Relaxed structures from a DFT study of OH adsorbed on bare Co(0001)

They can include metastable forms and reference structures, such as a clean host or a free molecule. Learned potentials proposed many of the starting structures, and made any amorphous part.

A slab (Co64HO, net moment 115.5 μB), relaxed in r2SCAN+rVV10 with the first 32 atoms held:
66
Lattice="9.8533 0 0 -4.9267 8.5332 0 0 0 23" pbc="T T F"
Co 0 1.422 5
Co 2.463 1.422 5
Co 4.927 1.422 5
Co 7.39 1.422 5
Co -1.232 3.555 5
Co 1.232 3.555 5
Co 3.695 3.555 5
Co 6.158 3.555 5
Co -2.463 5.689 5
Co 0 5.689 5
Co 2.463 5.689 5
Co 4.927 5.689 5
Co -3.695 7.822 5
Co -1.232 7.822 5
Co 1.232 7.822 5
Co 3.695 7.822 5
Co 1.232 0.711 7.001
Co 3.695 0.711 7.001
Co 6.158 0.711 7.001
Co 8.622 0.711 7.001
Co 0 2.844 7.001
Co 2.463 2.844 7.001
Co 4.927 2.844 7.001
Co 7.39 2.844 7.001
Co -1.232 4.978 7.001
Co 1.232 4.978 7.001
Co 3.695 4.978 7.001
Co 6.158 4.978 7.001
Co -2.463 7.111 7.001
Co 0 7.111 7.001
Co 2.463 7.111 7.001
Co 4.927 7.111 7.001
Co 2.428 5.709 9.05
Co -0.037 1.443 9.1
Co 2.416 1.441 9.068
Co 4.888 1.447 9.05
Co 7.362 1.441 9.067
Co -1.262 3.569 9.067
Co 1.187 3.569 9.068
Co 3.657 3.576 9.054
Co 6.121 3.577 9.053
Co -2.504 5.71 9.05
Co -0.038 5.712 9.055
Co 4.889 5.711 9.054
Co -1.269 7.843 9.056
Co 1.192 7.843 9.055
Co -3.735 7.853 9.068
Co 3.66 7.853 9.068
Co 3.669 0.728 10.976
Co 6.122 0.727 10.975
Co 2.465 2.882 10.974
Co 4.894 2.853 10.984
Co 7.325 2.881 10.971
Co -1.264 5 10.975
Co 1.2 5 10.977
Co 3.654 5.001 10.984
Co 6.134 5.001 10.984
Co -2.491 7.125 10.976
Co -0.031 7.128 10.987
Co 2.428 7.126 10.977
Co 4.895 7.091 10.974
Co 1.256 0.697 11.068
Co 8.533 0.698 11.067
Co -0.033 2.927 11.066
O -0.029 1.441 12.374
H -0.017 1.439 13.335

A slab (Co64HO, net moment 104.3 μB), relaxed in rev-vdW-DF2 with the first 32 atoms held:
66
Lattice="9.8918 0 0 -4.9459 8.5665 0 0 0 23.0897" pbc="T T F"
Co 0 1.428 5.019
Co 2.473 1.428 5.019
Co 4.946 1.428 5.019
Co 7.419 1.428 5.019
Co -1.237 3.569 5.019
Co 1.237 3.569 5.019
Co 3.709 3.569 5.019
Co 6.182 3.569 5.019
Co -2.473 5.711 5.019
Co 0 5.711 5.019
Co 2.473 5.711 5.019
Co 4.946 5.711 5.019
Co -3.709 7.853 5.019
Co -1.237 7.853 5.019
Co 1.237 7.853 5.019
Co 3.709 7.853 5.019
Co 1.237 0.714 7.028
Co 3.709 0.714 7.028
Co 6.182 0.714 7.028
Co 8.656 0.714 7.028
Co 0 2.855 7.028
Co 2.473 2.855 7.028
Co 4.946 2.855 7.028
Co 7.419 2.855 7.028
Co -1.237 4.997 7.028
Co 1.237 4.997 7.028
Co 3.709 4.997 7.028
Co 6.182 4.997 7.028
Co -2.473 7.139 7.028
Co 0 7.139 7.028
Co 2.473 7.139 7.028
Co 4.946 7.139 7.028
Co -0.001 1.428 9.092
Co 2.464 1.425 9.074
Co 4.945 1.431 9.058
Co 7.426 1.426 9.076
Co -1.232 3.564 9.076
Co 1.227 3.563 9.075
Co 3.709 3.571 9.059
Co 6.18 3.571 9.061
Co -2.476 5.71 9.058
Co -0.002 5.712 9.062
Co 2.472 5.711 9.056
Co 4.944 5.71 9.059
Co -3.712 7.861 9.074
Co -1.238 7.853 9.062
Co 1.235 7.853 9.062
Co 3.71 7.863 9.075
Co 3.712 0.713 11.005
Co 6.17 0.714 11.005
Co 2.505 2.878 10.997
Co 4.94 2.855 11.009
Co 7.376 2.88 10.999
Co -1.243 5.007 11.005
Co 1.233 5.006 11.004
Co 3.699 5.003 11.007
Co 6.18 5.002 11.009
Co -2.471 7.136 11.005
Co -0.004 7.141 11.012
Co 2.463 7.137 11.004
Co 4.942 7.099 10.997
Co 1.289 0.683 11.082
Co 8.594 0.687 11.079
Co -0.008 2.921 11.079
O -0.003 1.429 12.393
H 0.005 1.424 13.366

A slab (Co64HO, net moment 106.2 μB), relaxed in vdW-DF2 with the first 32 atoms held:
66
Lattice="10.2031 0 0 -5.1016 8.8362 0 0 0 23.8165" pbc="T T F"
Co 0 1.472 5.178
Co 2.55 1.472 5.178
Co 5.102 1.472 5.178
Co 7.652 1.472 5.178
Co -1.276 3.681 5.178
Co 1.276 3.681 5.178
Co 3.826 3.681 5.178
Co 6.377 3.681 5.178
Co -2.55 5.891 5.178
Co 0 5.891 5.178
Co 2.55 5.891 5.178
Co 5.102 5.891 5.178
Co -3.826 8.1 5.178
Co -1.276 8.1 5.178
Co 1.276 8.1 5.178
Co 3.826 8.1 5.178
Co 1.276 0.736 7.25
Co 3.826 0.736 7.25
Co 6.377 0.736 7.25
Co 8.928 0.736 7.25
Co 0 2.945 7.25
Co 2.55 2.945 7.25
Co 5.102 2.945 7.25
Co 7.652 2.945 7.25
Co -1.276 5.155 7.25
Co 1.276 5.155 7.25
Co 3.826 5.155 7.25
Co 6.377 5.155 7.25
Co -2.55 7.363 7.25
Co 0 7.363 7.25
Co 2.55 7.363 7.25
Co 5.102 7.363 7.25
Co 5.115 1.468 9.346
Co 3.841 3.675 9.346
Co 6.389 3.675 9.348
Co -2.54 5.881 9.345
Co 2.565 5.882 9.344
Co 5.114 5.881 9.347
Co 0.014 1.464 9.391
Co 2.553 1.461 9.369
Co 7.676 1.463 9.371
Co -1.255 3.666 9.371
Co 1.279 3.664 9.37
Co 0.013 5.883 9.351
Co -3.815 8.103 9.369
Co -1.262 8.092 9.351
Co 1.288 8.092 9.351
Co 3.843 8.105 9.37
Co 3.848 0.727 11.35
Co 6.375 0.727 11.35
Co 2.609 2.965 11.341
Co 7.614 2.968 11.344
Co -1.268 5.161 11.35
Co 1.289 5.158 11.348
Co -2.531 7.349 11.35
Co 5.113 7.303 11.341
Co 2.554 7.35 11.348
Co 1.374 0.679 11.443
Co 8.852 0.684 11.44
Co 5.111 2.933 11.352
Co 0.007 3.037 11.44
Co 3.829 5.153 11.351
Co 6.392 5.152 11.352
Co 0.011 7.357 11.358
O 0.012 1.466 12.757
H 0.015 1.464 13.727

A slab (Co64HO, net moment 108.7 μB), relaxed in RPBE with the first 32 atoms held:
66
Lattice="10.0524 0 0 -5.0262 8.7056 0 0 0 23.4646" pbc="T T F"
Co 0 1.451 5.101
Co 2.513 1.451 5.101
Co 5.027 1.451 5.101
Co 7.539 1.451 5.101
Co -1.257 3.627 5.101
Co 1.257 3.627 5.101
Co 3.77 3.627 5.101
Co 6.282 3.627 5.101
Co -2.513 5.804 5.101
Co 0 5.804 5.101
Co 2.513 5.804 5.101
Co 5.026 5.804 5.101
Co -3.77 7.98 5.101
Co -1.257 7.98 5.101
Co 1.257 7.98 5.101
Co 3.77 7.98 5.101
Co 1.257 0.725 7.142
Co 3.77 0.725 7.142
Co 6.282 0.725 7.142
Co 8.796 0.725 7.142
Co 0 2.901 7.142
Co 2.513 2.901 7.142
Co 5.027 2.901 7.142
Co 7.539 2.901 7.142
Co -1.257 5.079 7.142
Co 1.257 5.079 7.142
Co 3.77 5.079 7.142
Co 6.282 5.079 7.142
Co -2.513 7.255 7.142
Co 0 7.255 7.142
Co 2.513 7.255 7.142
Co 5.027 7.255 7.142
Co 2.505 1.447 9.232
Co 7.549 1.448 9.233
Co 5.027 1.453 9.213
Co -1.25 3.62 9.233
Co 1.249 3.619 9.232
Co 3.771 3.628 9.214
Co 6.283 3.627 9.215
Co -2.515 5.802 9.213
Co 0 5.804 9.217
Co 2.515 5.803 9.211
Co 5.026 5.803 9.214
Co -3.771 7.989 9.232
Co -1.256 7.98 9.218
Co 1.256 7.98 9.217
Co 3.773 7.99 9.232
Co 0.002 1.45 9.255
Co 3.776 0.723 11.183
Co 6.274 0.723 11.183
Co 2.551 2.924 11.175
Co 5.024 2.897 11.187
Co 7.498 2.926 11.177
Co -1.259 5.087 11.182
Co 1.256 5.085 11.182
Co 3.762 5.083 11.185
Co 6.286 5.082 11.187
Co -2.508 7.25 11.183
Co 5.026 7.211 11.176
Co 0 7.255 11.19
Co 2.507 7.251 11.182
Co 1.315 0.692 11.269
Co 8.736 0.695 11.266
Co -0.004 2.969 11.266
O 0 1.451 12.608
H 0.003 1.449 13.578
